Relaxed point defects in Lu2WO6 (P2/c)

Each is one defect in a periodic cell, named by the atoms that it adds and removes. Nearby atoms may have rearranged, and its site needn't be the most stable one. Unless it was free, the lattice is the bulk crystal's, which may come from another functional.

W in place of one O atom (Lu16O47W9, charge +6), loosely relaxed in r2SCAN:
72
Lattice="7.5362 -5.2583 -0.0022 7.5362 5.2583 -0.0022 -2.8454 0 10.8272" pbc="T T T"
O 6.384 -3.283 0.472
O 3.427 0.386 0.516
O 6.753 2.154 0.588
Lu 12.503 -1.534 0.804
O 10.052 0.107 0.779
O 6.932 4.737 0.938
O 10.494 -2.387 1.081
Lu 5.172 -1.578 1.086
O 7.077 -0.582 1.094
O 10.307 2.932 1.098
W 8.825 -1.259 1.205
W 8.336 3.604 1.258
O 8.435 -2.696 2.399
O 12.29 -0.102 2.423
Lu 6.796 -4.243 2.616
O 1.343 -0.321 2.56
O 4.749 -0.149 2.65
Lu 3.032 1.24 2.64
Lu 10.564 1.242 2.711
O 8.414 2.376 2.675
Lu 6.765 0.894 2.835
O 5.201 2.594 2.784
O 5.179 -2.692 2.942
O 8.87 -0.192 2.895
W 4.857 3.991 4.049
O 6.611 4.562 4.098
O 3.172 2.784 4.199
O 3.137 -2.507 4.283
W 4.716 -1.325 4.298
O 6.498 -0.813 4.351
Lu 8.692 -1.592 4.503
Lu 8.66 3.62 4.531
O 11.18 0.064 4.6
O 7.329 -3.366 4.738
O 3.431 0.02 4.703
O 7.195 1.851 4.876
O 5.086 3.403 5.818
Lu 3.735 1.7 6.034
O 4.83 -1.878 6.097
O 8.738 -0.103 6.101
Lu 11.172 1.483 6.223
O 0.968 -0.176 6.264
W 7.521 -3.896 6.425
O 9.194 2.376 6.421
O 9.233 -2.856 6.466
W 7.463 1.207 6.548
O 5.82 -4.514 6.596
O 5.671 0.68 6.647
O 7.151 -2.612 7.819
Lu 5.542 4.189 7.816
O 7.212 2.573 7.863
Lu 1.681 -1.415 7.955
Lu 9.34 -1.24 7.994
O 11.142 0.03 7.967
Lu 5.53 -1.048 8.091
O 3.944 2.622 8.121
O 7.538 -0.036 8.236
O 3.634 -2.671 8.547
O -0.02 -0.085 8.682
O 2.953 0.102 8.937
O 5.358 0.785 9.519
W 3.745 1.569 9.601
W 3.714 -4.1 9.687
O 1.924 2.571 9.72
O 5.463 -4.609 9.829
Lu 7.347 -3.273 9.891
Lu 7.502 1.279 9.884
O 1.269 -2.093 9.987
O 9.623 0.219 9.976
O 5.751 3.288 10.048
O 5.816 -1.765 10.219
W -0.204 -0.94 10.41

W in place of one O atom (Lu16O47W9, charge +8), loosely relaxed in r2SCAN:
72
Lattice="7.5362 -5.2583 -0.0022 7.5362 5.2583 -0.0022 -2.8454 0 10.8272" pbc="T T T"
O 6.438 -3.331 0.493
O 10.27 -0.01 0.724
Lu 5.008 -1.484 0.837
O 2.49 0.032 0.83
Lu 12.275 -1.337 0.915
O 6.26 2.231 0.879
O 10.43 2.839 1.048
W 8.788 -1.18 1.149
O 7.065 -0.546 1.095
O 7.132 4.632 1.132
O 10.494 -2.489 1.168
W 8.809 4.011 1.419
O 8.398 -2.582 2.323
Lu 6.794 -4.133 2.543
O 4.72 -0.093 2.478
O 8.424 2.546 2.529
Lu 10.622 1.31 2.632
O 12.351 -0.1 2.681
Lu 3.045 1.236 2.747
O 5.168 -2.618 2.807
O 8.851 -0.008 2.764
Lu 6.69 1.013 2.776
O 1.316 -0.217 3.035
O 5.072 2.649 3.11
W 4.8 -1.293 4.188
O 6.52 -0.702 4.179
O 3.18 -2.516 4.304
W 4.563 3.968 4.285
Lu 8.641 -1.351 4.371
O 2.991 2.789 4.402
Lu 8.689 3.345 4.542
O 6.467 4.888 4.54
O 7.471 -3.205 4.604
O 10.838 0.018 4.67
O 3.624 0.078 4.672
O 7.095 1.856 4.897
W -0.284 0.742 5.766
O 5.07 -1.891 5.946
O 4.929 3.489 6.028
O 1.051 -0.404 6.133
Lu 3.634 1.59 6.147
Lu 3.731 -3.673 6.212
O 8.338 -0.275 6.157
O 9.152 2.124 6.419
W 7.307 1.213 6.604
O 5.535 0.754 6.693
O 1.424 2.105 6.898
O 5.925 -4.374 6.953
O 3.066 0.069 7.706
O 10.966 0.108 7.819
Lu 1.66 -1.721 7.929
O 7.089 2.675 7.88
Lu 9.178 -1.038 8.016
Lu 5.251 -0.952 8.092
Lu 5.355 4.247 8.151
O 3.735 -2.612 8.267
O 7.367 0.072 8.333
W 1.715 1.154 8.534
O 3.543 2.601 8.513
O 0.288 0.087 8.72
O 8.653 -2.627 9.489
O 5.102 -4.644 9.64
W 3.395 -3.946 9.62
O 1.737 -2.714 9.769
O 5.29 0.58 9.76
O 9.699 -0.026 9.977
Lu 7.36 1.545 10.003
O 2.59 0.535 10.088
W 4.127 1.854 10.12
O 5.763 -1.818 10.212
Lu 6.876 -3.633 10.317
O 5.545 3.119 10.283

W in place of one O atom (Lu16O47W9, charge +3, atomic moments summing to 0.9 μB), loosely relaxed in r2SCAN:
72
Lattice="7.5362 -5.2583 -0.0022 7.5362 5.2583 -0.0022 -2.8454 0 10.8272" pbc="T T T"
W 8.019 -4.313 0.428
O 6.239 -3.367 0.546
O 6.489 1.837 0.549
O 9.877 0.141 0.59
O 2.435 0.316 0.672
Lu 5.036 -1.551 0.83
Lu 5.144 3.645 0.885
W 8.938 -1.298 1.139
O 7.175 -0.785 1.111
O 10.518 2.83 1.097
O 10.633 -2.338 1.173
W 8.931 3.951 1.342
O 7.043 4.705 1.318
O 8.339 -3.116 2.07
O 4.739 -0.15 2.444
O 12.186 -0.178 2.493
O 8.415 2.438 2.51
Lu 6.776 0.945 2.693
Lu 3.114 1.278 2.7
Lu 10.524 1.259 2.727
O 5.057 -2.688 2.908
O 9.03 -0.471 2.888
O 5.175 2.537 2.934
Lu 6.546 -4.253 2.959
O 1.567 -0.334 2.959
W 4.756 -1.284 4.216
O 6.539 -0.793 4.16
W 4.709 3.933 4.208
O 6.487 4.484 4.241
O 3.077 -2.449 4.336
O 3.057 2.798 4.288
Lu 8.54 3.545 4.595
Lu 8.596 -1.613 4.678
O 3.68 0.148 4.659
O 11.156 0.127 4.688
O 7.279 -3.372 4.854
O 7.248 1.761 4.872
O 4.99 -1.85 5.965
O 4.938 3.395 5.966
O 1.02 -0.127 6.153
O 8.65 -0.116 6.186
Lu 3.63 -3.597 6.255
Lu 3.649 1.601 6.282
O 5.701 -4.473 6.585
W 7.459 -3.955 6.622
O 9.155 -2.837 6.563
O 5.705 0.685 6.637
O 9.111 2.441 6.576
W 7.443 1.276 6.651
O 7.132 -2.537 7.92
O 3.339 0.14 7.912
O 7.01 2.715 7.877
O 11.001 0.159 7.995
Lu 5.442 4.263 8.014
Lu 1.628 -1.198 8.095
Lu 9.2 -1.199 8.09
Lu 5.427 -1.024 8.095
O 3.773 -2.582 8.342
O -0.11 0.164 8.343
O 3.897 2.647 8.326
O 7.525 0.21 8.371
W 10.654 1.328 9.528
O 5.164 0.642 9.62
W 3.458 1.307 9.605
O 1.605 -2.668 9.744
O 1.911 2.632 9.721
Lu 0.11 1.637 9.888
Lu 7.091 1.761 9.927
O 9.596 -0.061 10.076
O 2.091 0.059 10.071
O 5.755 3.735 10.285
O 5.835 -2.367 10.352

W in place of one O atom (Lu16O47W9, charge +1, atomic moments summing to 0.8 μB), loosely relaxed in r2SCAN:
72
Lattice="7.5362 -5.2583 -0.0022 7.5362 5.2583 -0.0022 -2.8454 0 10.8272" pbc="T T T"
W 7.991 -4.116 0.399
O 6.187 -3.299 0.613
O 2.407 0.342 0.638
O 6.458 1.819 0.551
O 9.9 0.116 0.681
Lu 4.986 -1.533 0.819
Lu 5.135 3.646 0.877
O 7.138 -0.81 1.135
O 10.53 2.854 1.14
O 10.623 -2.377 1.159
W 8.88 -1.387 1.193
W 8.888 3.985 1.246
O 7.037 4.743 1.25
O 8.378 -2.969 2.354
O 12.192 -0.186 2.493
O 4.736 -0.145 2.462
O 8.369 2.507 2.474
Lu 6.828 0.92 2.689
Lu 10.504 1.241 2.689
Lu 3.095 1.268 2.705
Lu 6.584 -4.261 2.911
O 5.074 -2.69 2.943
O 1.536 -0.301 2.931
O 8.926 -0.311 2.935
O 5.186 2.539 2.946
W 4.745 -1.29 4.215
O 6.519 -0.789 4.19
W 4.73 3.938 4.21
O 6.503 4.494 4.234
O 3.069 -2.453 4.328
O 3.072 2.81 4.287
Lu 8.553 3.553 4.548
Lu 8.577 -1.65 4.603
O 3.654 0.146 4.668
O 11.18 0.133 4.683
O 7.239 -3.397 4.874
O 7.255 1.768 4.866
O 4.971 -1.852 5.97
O 4.954 3.405 5.975
O 1.023 -0.158 6.142
O 8.623 -0.154 6.158
Lu 3.641 -3.612 6.261
Lu 3.664 1.611 6.277
O 9.163 -2.857 6.546
O 5.708 -4.5 6.624
W 7.47 -3.981 6.619
O 5.708 0.684 6.631
W 7.451 1.264 6.642
O 9.124 2.411 6.559
O 7.131 -2.545 7.884
O 3.336 0.146 7.898
O 7.029 2.691 7.87
O 10.993 0.147 7.953
Lu 1.644 -1.242 8.093
Lu 9.232 -1.193 8.081
Lu 5.434 -1.034 8.115
Lu 5.455 4.256 8.088
O 3.787 -2.568 8.328
O 3.883 2.651 8.318
O -0.072 0.145 8.35
O 7.534 0.177 8.359
W 3.222 -3.943 9.561
O 5.159 0.645 9.62
W 3.454 1.301 9.602
O 1.615 -2.685 9.733
O 1.894 2.616 9.707
Lu 0.053 1.67 9.86
Lu 7.161 1.663 9.987
O 9.653 -0.082 10.086
O 2.111 0.038 10.057
O 5.834 -2.195 10.242
O 5.806 3.492 10.27

W in place of one O atom (Lu16O47W9, charge +5, atomic moments summing to 0.9 μB), loosely relaxed in r2SCAN:
72
Lattice="7.5362 -5.2583 -0.0022 7.5362 5.2583 -0.0022 -2.8454 0 10.8272" pbc="T T T"
W 7.936 -4.024 0.422
O 6.149 -3.339 0.583
O 2.102 0.342 0.578
O 6.478 1.84 0.56
O 9.929 0.247 0.698
Lu 5.102 -1.46 0.82
Lu 5.179 3.66 0.855
O 7.223 -0.738 1.133
O 3.06 -2.293 1.188
O 10.617 -2.311 1.15
O 7.207 4.822 1.168
W 9.003 -1.197 1.254
W 8.931 3.727 1.332
O 8.308 -2.995 2.147
O 4.707 -0.126 2.431
O 8.394 2.369 2.406
O 12.284 -0.183 2.473
Lu 6.693 0.924 2.729
Lu 3.071 1.273 2.715
Lu 10.673 1.239 2.751
O 5.083 -2.69 2.927
O 1.586 -0.424 2.876
O 5.15 2.534 2.902
Lu 6.585 -4.258 3.011
O 9.08 -0.431 2.958
W 4.742 -1.302 4.236
O 6.519 -0.793 4.166
W 4.742 3.903 4.213
O 6.528 4.442 4.226
O 3.069 -2.477 4.32
O 3.059 2.793 4.28
O 3.631 0.121 4.646
Lu 8.576 3.584 4.648
Lu 8.583 -1.644 4.705
O 11.215 0.118 4.655
O 7.285 1.778 4.819
O 7.259 -3.381 4.887
O 4.968 -1.879 5.963
O 4.95 3.369 5.96
Lu 3.604 -3.635 6.249
O 1.023 -0.116 6.179
O 8.709 -0.088 6.16
Lu 3.624 1.585 6.278
O 5.683 -4.507 6.593
O 9.13 -2.832 6.573
O 5.702 0.679 6.566
W 7.443 1.263 6.594
O 9.108 2.451 6.567
W 7.428 -3.971 6.65
O 7.012 2.672 7.843
O 3.342 0.141 7.93
O 7.107 -2.569 7.964
O 11.001 0.151 8.021
Lu 5.454 4.207 8
Lu 1.627 -1.194 8.096
Lu 9.195 -1.207 8.082
Lu 5.415 -1 8.055
O 3.736 -2.567 8.335
O 7.486 0.155 8.306
O 3.907 2.635 8.325
O -0.144 0.129 8.363
W 10.615 1.351 9.497
O 5.17 0.597 9.644
W 3.48 1.312 9.606
O 1.929 2.656 9.724
O 1.595 -2.623 9.77
Lu 0.152 1.627 9.858
Lu 7.157 1.663 9.856
O 9.526 -0.011 10.081
O 2.045 0.112 10.085
O 5.795 3.424 10.337
O 5.799 -2.363 10.423

W in place of one O atom (Lu16O47W9, charge +7, atomic moments summing to 0.9 μB), loosely relaxed in r2SCAN:
72
Lattice="7.5362 -5.2583 -0.0022 7.5362 5.2583 -0.0022 -2.8454 0 10.8272" pbc="T T T"
O 6.386 -3.293 0.466
O 3.377 0.368 0.495
O 6.765 2.166 0.599
Lu 12.503 -1.533 0.797
O 10.055 0.13 0.79
O 6.946 4.72 0.937
O 10.492 -2.373 1.081
Lu 5.186 -1.574 1.085
O 7.073 -0.568 1.102
O 10.259 3.02 1.093
W 8.824 -1.24 1.217
W 8.314 3.564 1.306
O 8.432 -2.691 2.394
O 12.3 -0.106 2.42
O 1.345 -0.352 2.531
Lu 6.785 -4.239 2.621
O 4.732 -0.154 2.64
Lu 3.039 1.258 2.639
Lu 10.586 1.225 2.719
O 8.347 2.376 2.686
O 5.19 2.585 2.779
O 5.163 -2.695 2.932
O 8.862 -0.177 2.904
Lu 6.733 0.863 2.866
W 4.86 3.978 4.043
O 6.616 4.55 4.089
O 3.167 2.785 4.201
O 3.115 -2.513 4.268
W 4.693 -1.334 4.301
O 6.475 -0.827 4.357
Lu 8.689 -1.589 4.507
O 11.186 0.057 4.59
Lu 8.653 3.618 4.566
O 7.323 -3.364 4.736
O 3.418 0.014 4.694
O 7.194 1.85 4.89
O 5.088 3.385 5.809
Lu 3.728 1.69 6.029
O 4.8 -1.879 6.1
O 8.728 -0.106 6.11
Lu 11.178 1.461 6.224
O 0.985 -0.173 6.267
W 7.527 -3.891 6.42
O 9.204 2.366 6.414
O 9.232 -2.855 6.465
O 5.83 -4.529 6.6
W 7.464 1.205 6.559
O 5.673 0.685 6.657
O 7.143 -2.611 7.811
Lu 5.529 4.168 7.777
Lu 1.731 -1.429 7.925
O 7.233 2.583 7.882
Lu 9.339 -1.252 7.997
O 11.147 0.014 7.973
Lu 5.528 -1.039 8.093
O 3.944 2.608 8.129
O 7.537 -0.04 8.247
O 3.645 -2.688 8.55
O 0.027 -0.066 8.661
O 2.975 0.082 8.955
O 5.374 0.825 9.533
W 3.741 1.561 9.61
W 3.729 -4.115 9.687
O 1.927 2.552 9.726
O 5.492 -4.606 9.821
Lu 7.335 -3.228 9.893
Lu 7.526 1.276 9.881
O 1.29 -2.063 9.969
O 9.633 0.215 9.976
O 5.777 3.341 10.089
O 5.809 -1.732 10.23
W -0.169 -0.922 10.309

W in place of one Lu atom (Lu15O48W9, charge +3), loosely relaxed in r2SCAN:
72
Lattice="7.5362 -5.2583 -0.0022 7.5362 5.2583 -0.0022 -2.8454 0 10.8272" pbc="T T T"
O 6.477 -3.47 0.531
O 2.353 0.394 0.462
O 6.326 1.845 0.499
O 10.03 0.113 0.731
Lu 5.133 -1.699 0.851
Lu 5.054 3.637 0.863
O 10.54 -2.481 1.032
O 7.221 -0.78 1.102
O 10.566 2.921 1.111
W 8.847 3.923 1.234
O 7.122 4.499 1.209
W 8.937 -1.283 1.331
O 4.753 -0.185 2.413
O 8.436 2.497 2.392
O 8.527 -2.726 2.525
O 12.288 -0.183 2.451
Lu 6.823 -4.292 2.687
Lu 6.772 0.959 2.713
Lu 3.129 1.288 2.711
Lu 10.667 1.275 2.687
O 1.522 -0.228 2.828
O 5.196 -2.735 2.913
O 8.993 -0.222 2.95
O 5.18 2.542 2.928
W 4.782 -1.299 4.188
O 6.548 -0.764 4.157
W 4.808 3.97 4.227
O 6.573 4.509 4.175
O 3.108 -2.428 4.272
O 3.121 2.83 4.309
Lu 8.599 -1.654 4.607
Lu 8.594 3.585 4.572
O 3.681 0.144 4.655
O 11.253 0.159 4.654
O 7.289 1.811 4.845
O 7.263 -3.434 4.864
O 5.019 -1.859 5.941
O 4.991 3.429 5.991
O 8.577 -0.155 6.195
Lu 3.647 -3.615 6.271
O 0.891 -0.22 6.277
Lu 3.655 1.651 6.264
O 9.135 2.439 6.524
W 7.439 -3.967 6.605
O 9.094 -2.84 6.572
O 5.707 0.765 6.627
W 7.468 1.297 6.637
O 5.718 -4.545 6.67
O 3.305 0.166 7.836
O 10.879 0.16 7.889
O 7.072 2.732 7.917
O 6.988 -2.634 8.015
Lu 9.153 -1.247 8.141
Lu 5.411 -0.995 8.07
Lu 1.653 -1.278 8.17
Lu 5.396 4.274 8.156
O 3.74 -2.532 8.341
O 7.49 0.176 8.373
O 3.647 2.702 8.458
O -0.016 0.306 8.606
O 5.225 -4.398 9.521
W 3.377 -3.974 9.593
O 5.132 0.635 9.639
W 3.427 1.198 9.609
O 1.716 -2.898 9.729
O 1.361 2.281 9.726
W 7.116 -3.572 9.958
Lu 7.176 1.656 9.968
O 2.313 -0.217 10.08
O 9.847 -0.202 10.065
O 5.992 -2.055 10.228
O 5.836 3.44 10.271

W in place of one Lu atom (Lu15O48W9, charge +2, atomic moments summing to 1 μB), loosely relaxed in r2SCAN:
72
Lattice="7.5362 -5.2583 -0.0022 7.5362 5.2583 -0.0022 -2.8454 0 10.8272" pbc="T T T"
O 6.462 -3.472 0.544
O 6.358 1.816 0.52
O 2.323 0.325 0.567
O 10.029 0.113 0.733
Lu 5.117 -1.709 0.856
Lu 5.057 3.593 0.851
O 10.523 -2.514 0.977
O 7.205 -0.794 1.103
O 10.559 2.896 1.103
W 8.875 3.977 1.207
O 7.113 4.475 1.236
W 8.924 -1.297 1.293
O 4.754 -0.197 2.413
O 12.264 -0.203 2.444
O 8.472 2.525 2.442
O 8.527 -2.728 2.516
Lu 6.836 -4.31 2.687
Lu 6.811 0.979 2.694
Lu 3.112 1.261 2.685
Lu 10.639 1.277 2.689
O 5.198 -2.74 2.92
O 1.478 -0.207 2.894
O 8.979 -0.219 2.934
O 5.183 2.533 2.921
O 6.558 -0.758 4.15
W 4.794 -1.294 4.186
W 4.793 3.972 4.207
O 6.559 4.509 4.18
O 3.12 -2.42 4.286
O 3.123 2.83 4.286
Lu 8.606 -1.65 4.589
O 3.7 0.154 4.649
Lu 8.591 3.585 4.559
O 11.241 0.164 4.656
O 7.26 -3.422 4.871
O 7.282 1.808 4.857
O 5.027 -1.845 5.947
O 4.985 3.442 5.981
O 8.571 -0.163 6.19
Lu 3.662 -3.603 6.273
O 0.884 -0.217 6.283
Lu 3.671 1.658 6.26
O 9.122 -2.842 6.54
O 9.141 2.429 6.533
W 7.452 -3.951 6.611
O 5.71 0.765 6.643
W 7.475 1.293 6.643
O 5.724 -4.523 6.688
O 3.285 0.174 7.835
O 10.884 0.171 7.891
O 7.073 2.74 7.918
O 7.049 -2.595 7.995
Lu 9.158 -1.274 8.148
Lu 5.409 -0.984 8.097
Lu 5.391 4.276 8.15
Lu 1.643 -1.285 8.173
O 3.741 -2.526 8.347
O 7.504 0.184 8.379
O 3.678 2.714 8.419
O -0.015 0.309 8.617
O 5.217 -4.407 9.568
W 3.374 -3.981 9.598
O 5.101 0.679 9.618
W 3.357 1.222 9.601
O 1.705 -2.919 9.728
O 1.477 2.275 9.69
W 7.089 -3.573 9.943
Lu 7.14 1.643 9.974
O 2.306 -0.237 10.082
O 9.864 -0.222 10.07
O 5.987 -1.987 10.211
O 5.824 3.444 10.269
